Relaxed structures from a DFT study of SiBr3N(CH3)2 adsorbed on Si-terminated C54-TiSi2(111)

They can include metastable forms and reference structures, such as a clean host or a free molecule. Learned potentials proposed many of the starting structures, and made any amorphous part.

A slab (Br3C2H6NSi49Ti24), relaxed in rev-vdW-DF2 with the first 30 atoms held:
85
Lattice="11.8869 0 0 -3.2621 11.4608 0 0 0 25" pbc="T T F"
Si 0.07 2.651 6
Si 6.014 2.651 6
Si 2.945 6.471 6
Si 8.889 6.471 6
Si -0.123 10.292 6
Si 5.82 10.292 6
Si 3.042 1.896 6.934
Si 8.986 1.896 6.934
Si -0.026 5.716 6.934
Si 5.917 5.716 6.934
Si 2.849 9.536 6.934
Si 8.792 9.536 6.934
Ti 5.072 0.384 7.256
Ti 11.016 0.384 7.256
Ti 2.004 4.204 7.256
Ti 7.947 4.204 7.256
Ti -1.065 8.024 7.256
Ti 4.879 8.024 7.256
Ti -0.968 3.448 8.19
Ti 4.975 3.448 8.19
Ti 1.907 7.269 8.19
Ti 7.85 7.269 8.19
Ti -1.162 11.089 8.19
Ti 4.782 11.089 8.19
Si 1.062 1.936 8.512
Si 7.005 1.936 8.512
Si 3.937 5.757 8.512
Si 9.88 5.757 8.512
Si 0.868 9.577 8.512
Si 6.812 9.577 8.512
Si 3.999 1.211 9.458
Si 9.941 1.209 9.459
Si 0.93 5.031 9.455
Si 6.872 5.033 9.461
Si -2.14 8.851 9.46
Si 3.8 8.854 9.457
Si 2.919 3.45 9.729
Si 8.864 3.451 9.738
Si -0.148 7.274 9.733
Si 5.791 7.275 9.731
Si 2.729 11.096 9.738
Si 8.672 11.093 9.735
Si -0.049 2.702 10.542
Si 5.895 2.706 10.544
Si 2.818 6.526 10.533
Si 8.775 6.526 10.545
Si -0.239 10.341 10.542
Si 5.698 10.343 10.531
Ti 1.992 1.181 11.124
Ti 7.937 1.184 11.131
Ti -1.071 5.005 11.128
Ti 4.862 5.008 11.138
Ti 1.801 8.823 11.125
Ti 7.742 8.827 11.133
Ti 4.925 0.448 11.9
Ti 10.878 0.455 11.898
Ti 1.862 4.27 11.888
Ti 7.804 4.264 11.904
Ti -1.208 8.085 11.901
Ti 4.731 8.082 11.909
Si 3.81 2.747 12.246
Si 6.703 6.567 12.224
Si 9.76 2.752 12.266
Si 0.758 6.574 12.264
Si -2.326 10.389 12.264
Si 3.609 10.391 12.272
Si 0.213 2.61 12.902
Si 6.149 2.598 12.905
Si 3.079 6.407 12.917
Si 9.031 6.416 12.909
Si 0.009 10.243 12.903
Si 5.94 10.269 12.884
H 3.488 3.96 15.032
H 1.277 4.841 15.129
H 4.898 4.941 15.504
N 3.012 5.909 15.655
Br 5.694 7.71 15.727
C 3.856 4.706 15.757
H 0.969 6.482 15.753
Br 2.336 9.073 15.78
C 1.593 5.587 15.878
Si 3.605 7.364 16.389
H 3.814 4.266 16.77
H 1.429 5.167 16.887
Br 3.583 7.207 18.615

A slab (Br3C2H6NSi49Ti24), relaxed in rev-vdW-DF2 with the first 30 atoms held:
85
Lattice="11.8869 0 0 -3.2621 11.4608 0 0 0 25" pbc="T T F"
Si 0.07 2.651 6
Si 6.014 2.651 6
Si 2.945 6.471 6
Si 8.889 6.471 6
Si -0.123 10.292 6
Si 5.82 10.292 6
Si 3.042 1.896 6.934
Si 8.986 1.896 6.934
Si -0.026 5.716 6.934
Si 5.917 5.716 6.934
Si 2.849 9.536 6.934
Si 8.792 9.536 6.934
Ti 5.072 0.384 7.256
Ti 11.016 0.384 7.256
Ti 2.004 4.204 7.256
Ti 7.947 4.204 7.256
Ti -1.065 8.024 7.256
Ti 4.879 8.024 7.256
Ti -0.968 3.448 8.19
Ti 4.975 3.448 8.19
Ti 1.907 7.269 8.19
Ti 7.85 7.269 8.19
Ti -1.162 11.089 8.19
Ti 4.782 11.089 8.19
Si 1.062 1.936 8.512
Si 7.005 1.936 8.512
Si 3.937 5.757 8.512
Si 9.88 5.757 8.512
Si 0.868 9.577 8.512
Si 6.812 9.577 8.512
Si 3.999 1.211 9.458
Si 9.941 1.209 9.459
Si 0.93 5.031 9.455
Si 6.871 5.033 9.461
Si -2.14 8.851 9.46
Si 3.8 8.854 9.457
Si 2.919 3.45 9.729
Si 8.864 3.451 9.738
Si -0.148 7.274 9.733
Si 5.791 7.275 9.731
Si 2.729 11.096 9.738
Si 8.672 11.093 9.735
Si -0.049 2.702 10.542
Si 5.895 2.706 10.544
Si 2.818 6.525 10.533
Si 8.775 6.526 10.545
Si -0.239 10.341 10.542
Si 5.698 10.343 10.531
Ti 1.992 1.181 11.124
Ti 7.937 1.185 11.131
Ti -1.072 5.005 11.128
Ti 4.862 5.008 11.138
Ti 1.801 8.823 11.125
Ti 7.742 8.827 11.133
Ti 4.924 0.448 11.9
Ti 10.878 0.455 11.898
Ti 1.862 4.27 11.888
Ti 7.804 4.264 11.904
Ti -1.208 8.086 11.901
Ti 4.731 8.082 11.909
Si 3.809 2.747 12.247
Si 6.702 6.567 12.224
Si 9.759 2.752 12.266
Si 0.757 6.573 12.263
Si -2.326 10.389 12.264
Si 3.609 10.391 12.272
Si 0.213 2.61 12.902
Si 6.148 2.599 12.905
Si 3.077 6.408 12.916
Si 9.031 6.416 12.909
Si 0.009 10.243 12.903
Si 5.94 10.269 12.885
H 3.45 3.962 15.039
H 1.247 4.865 15.126
H 4.867 4.929 15.518
N 2.99 5.916 15.659
H 0.952 6.509 15.749
Br 5.687 7.693 15.73
C 3.821 4.704 15.765
Br 2.342 9.085 15.779
C 1.567 5.608 15.876
Si 3.595 7.366 16.391
H 3.77 4.265 16.778
H 1.395 5.189 16.884
Br 3.572 7.213 18.618

A slab (Br3C2H6NSi49Ti24), relaxed in rev-vdW-DF2 with the first 30 atoms held:
85
Lattice="11.8869 0 0 -3.2621 11.4608 0 0 0 25" pbc="T T F"
Si 0.07 2.651 6
Si 6.014 2.651 6
Si 2.945 6.471 6
Si 8.889 6.471 6
Si -0.123 10.292 6
Si 5.82 10.292 6
Si 3.042 1.896 6.934
Si 8.986 1.896 6.934
Si -0.026 5.716 6.934
Si 5.917 5.716 6.934
Si 2.849 9.536 6.934
Si 8.792 9.536 6.934
Ti 5.072 0.384 7.256
Ti 11.016 0.384 7.256
Ti 2.004 4.204 7.256
Ti 7.947 4.204 7.256
Ti -1.065 8.024 7.256
Ti 4.879 8.024 7.256
Ti -0.968 3.448 8.19
Ti 4.975 3.448 8.19
Ti 1.907 7.269 8.19
Ti 7.85 7.269 8.19
Ti -1.162 11.089 8.19
Ti 4.782 11.089 8.19
Si 1.062 1.936 8.512
Si 7.005 1.936 8.512
Si 3.937 5.757 8.512
Si 9.88 5.757 8.512
Si 0.868 9.577 8.512
Si 6.812 9.577 8.512
Si 3.996 1.211 9.457
Si 9.941 1.211 9.458
Si 0.931 5.031 9.459
Si 6.873 5.03 9.459
Si -2.141 8.851 9.456
Si 3.804 8.852 9.461
Si 2.922 3.454 9.737
Si 8.865 3.453 9.738
Si -0.15 7.272 9.729
Si 5.796 7.272 9.737
Si 2.726 11.094 9.732
Si 8.671 11.094 9.732
Si -0.047 2.702 10.54
Si 5.896 2.704 10.54
Si 2.828 6.528 10.545
Si 8.768 6.521 10.542
Si -0.251 10.344 10.534
Si 5.703 10.343 10.541
Ti 1.994 1.182 11.125
Ti 7.939 1.184 11.128
Ti -1.076 5.002 11.127
Ti 4.869 5.005 11.128
Ti 1.793 8.829 11.137
Ti 7.745 8.825 11.13
Ti 4.921 0.443 11.896
Ti 10.873 0.446 11.898
Ti 1.859 4.268 11.901
Ti 7.802 4.27 11.902
Ti -1.204 8.091 11.891
Ti 4.733 8.088 11.902
Si 0.746 6.567 12.242
Si 3.621 10.395 12.248
Si 9.754 2.749 12.265
Si 3.808 2.75 12.264
Si 6.686 6.573 12.269
Si -2.309 10.391 12.258
Si 0.204 2.604 12.902
Si 6.144 2.598 12.9
Si 3.083 6.418 12.907
Si 9.023 6.435 12.903
Si 0.01 10.239 12.918
Si 5.955 10.243 12.902
H 0.942 7.893 15.071
H 2.355 9.796 15.09
H -0.758 7.992 15.591
N 0.337 9.81 15.683
H 1.775 11.374 15.677
Br 2.502 1.39 15.787
C 0.259 8.345 15.808
C 1.72 10.29 15.843
Br 8.994 9.929 15.908
Si -0.906 10.743 16.452
H 0.555 8.007 16.818
H 2.115 10.056 16.848
Br -0.695 10.677 18.673

A slab (Br3C2H6NSi49Ti24), relaxed in rev-vdW-DF2 with the first 30 atoms held:
85
Lattice="11.8869 0 0 -3.2621 11.4608 0 0 0 25" pbc="T T F"
Si 0.07 2.651 6
Si 6.014 2.651 6
Si 2.945 6.471 6
Si 8.889 6.471 6
Si -0.123 10.292 6
Si 5.82 10.292 6
Si 3.042 1.896 6.934
Si 8.986 1.896 6.934
Si -0.026 5.716 6.934
Si 5.917 5.716 6.934
Si 2.849 9.536 6.934
Si 8.792 9.536 6.934
Ti 5.072 0.384 7.256
Ti 11.016 0.384 7.256
Ti 2.004 4.204 7.256
Ti 7.947 4.204 7.256
Ti -1.065 8.024 7.256
Ti 4.879 8.024 7.256
Ti -0.968 3.448 8.19
Ti 4.975 3.448 8.19
Ti 1.907 7.269 8.19
Ti 7.85 7.269 8.19
Ti -1.162 11.089 8.19
Ti 4.782 11.089 8.19
Si 1.062 1.936 8.512
Si 7.005 1.936 8.512
Si 3.937 5.757 8.512
Si 9.88 5.757 8.512
Si 0.868 9.577 8.512
Si 6.812 9.577 8.512
Si 3.997 1.211 9.457
Si 9.94 1.212 9.461
Si 0.928 5.032 9.458
Si 6.871 5.031 9.458
Si -2.138 8.851 9.459
Si 3.805 8.851 9.459
Si 2.92 3.454 9.73
Si 8.864 3.454 9.735
Si -0.147 7.273 9.737
Si 5.796 7.275 9.735
Si 2.725 11.092 9.73
Si 8.671 11.092 9.737
Si -0.048 2.702 10.542
Si 5.887 2.705 10.533
Si 2.827 6.521 10.541
Si 8.772 6.526 10.539
Si -0.243 10.341 10.54
Si 5.703 10.349 10.545
Ti 1.994 1.184 11.13
Ti 7.93 1.189 11.138
Ti -1.073 5.005 11.127
Ti 4.868 5.002 11.13
Ti 1.799 8.822 11.128
Ti 7.744 8.826 11.127
Ti 4.934 0.449 11.892
Ti 10.869 0.448 11.902
Ti 1.86 4.265 11.898
Ti 7.796 4.263 11.899
Ti -1.209 8.09 11.901
Ti 4.735 8.088 11.901
Si 3.829 2.748 12.249
Si 3.623 10.386 12.242
Si 9.757 2.755 12.256
Si 0.743 6.569 12.266
Si 6.688 6.572 12.255
Si -2.328 10.392 12.267
Si 0.206 2.601 12.903
Si 6.144 2.597 12.919
Si 3.081 6.422 12.902
Si 9.023 6.418 12.897
Si 5.959 10.238 12.908
Si 0.009 10.253 12.899
H 6.25 0.063 15.003
H 8.237 1.385 14.991
H 4.714 0.715 15.624
H 8.233 3.056 15.607
N 6.358 2.06 15.655
C 5.801 0.703 15.78
C 7.827 2.049 15.768
Br 3.36 3.255 15.905
Br 6.35 5.29 15.898
Si 5.503 3.328 16.472
H 6.021 0.264 16.77
H 8.153 1.678 16.757
Br 5.661 3.098 18.686

A slab (Br3C2H6NSi49Ti24), relaxed in rev-vdW-DF2 with the first 30 atoms held:
85
Lattice="11.8869 0 0 -3.2621 11.4608 0 0 0 25" pbc="T T F"
Si 0.07 2.651 6
Si 6.014 2.651 6
Si 2.945 6.471 6
Si 8.889 6.471 6
Si -0.123 10.292 6
Si 5.82 10.292 6
Si 3.042 1.896 6.934
Si 8.986 1.896 6.934
Si -0.026 5.716 6.934
Si 5.917 5.716 6.934
Si 2.849 9.536 6.934
Si 8.792 9.536 6.934
Ti 5.072 0.384 7.256
Ti 11.016 0.384 7.256
Ti 2.004 4.204 7.256
Ti 7.947 4.204 7.256
Ti -1.065 8.024 7.256
Ti 4.879 8.024 7.256
Ti -0.968 3.448 8.19
Ti 4.975 3.448 8.19
Ti 1.907 7.269 8.19
Ti 7.85 7.269 8.19
Ti -1.162 11.089 8.19
Ti 4.782 11.089 8.19
Si 1.062 1.936 8.512
Si 7.005 1.936 8.512
Si 3.937 5.757 8.512
Si 9.88 5.757 8.512
Si 0.868 9.577 8.512
Si 6.812 9.577 8.512
Si 3.999 1.211 9.459
Si 9.941 1.21 9.459
Si 0.928 5.03 9.456
Si 6.872 5.032 9.461
Si -2.139 8.851 9.458
Si 3.802 8.851 9.457
Si 2.919 3.451 9.73
Si 8.865 3.452 9.738
Si -0.147 7.273 9.732
Si 5.794 7.274 9.731
Si 2.729 11.094 9.737
Si 8.671 11.093 9.737
Si -0.05 2.701 10.542
Si 5.896 2.708 10.544
Si 2.817 6.524 10.534
Si 8.772 6.523 10.541
Si -0.241 10.342 10.54
Si 5.702 10.344 10.54
Ti 1.992 1.182 11.127
Ti 7.938 1.185 11.129
Ti -1.073 5.005 11.13
Ti 4.862 5.009 11.137
Ti 1.8 8.823 11.125
Ti 7.745 8.825 11.127
Ti 4.927 0.448 11.901
Ti 10.87 0.45 11.902
Ti 1.865 4.271 11.892
Ti 7.802 4.268 11.902
Ti -1.208 8.087 11.898
Ti 4.728 8.084 11.895
Si 3.813 2.747 12.246
Si 6.691 6.574 12.246
Si 9.755 2.753 12.269
Si 0.759 6.573 12.26
Si -2.328 10.389 12.265
Si 3.613 10.39 12.268
Si 0.206 2.614 12.902
Si 6.152 2.596 12.906
Si 3.079 6.423 12.918
Si 9.025 6.423 12.903
Si 0.008 10.246 12.901
Si 5.95 10.24 12.899
H 4.289 4.226 15.06
H 5.477 6.282 15.091
H 2.591 4.128 15.588
N 3.471 6.058 15.688
H 4.72 7.776 15.695
C 3.562 4.593 15.802
Br 2.058 8.959 15.802
Br 0.248 5.822 15.908
C 4.791 6.691 15.851
Si 2.133 6.844 16.459
H 3.9 4.285 16.809
H 5.213 6.495 16.853
Br 2.345 6.793 18.68
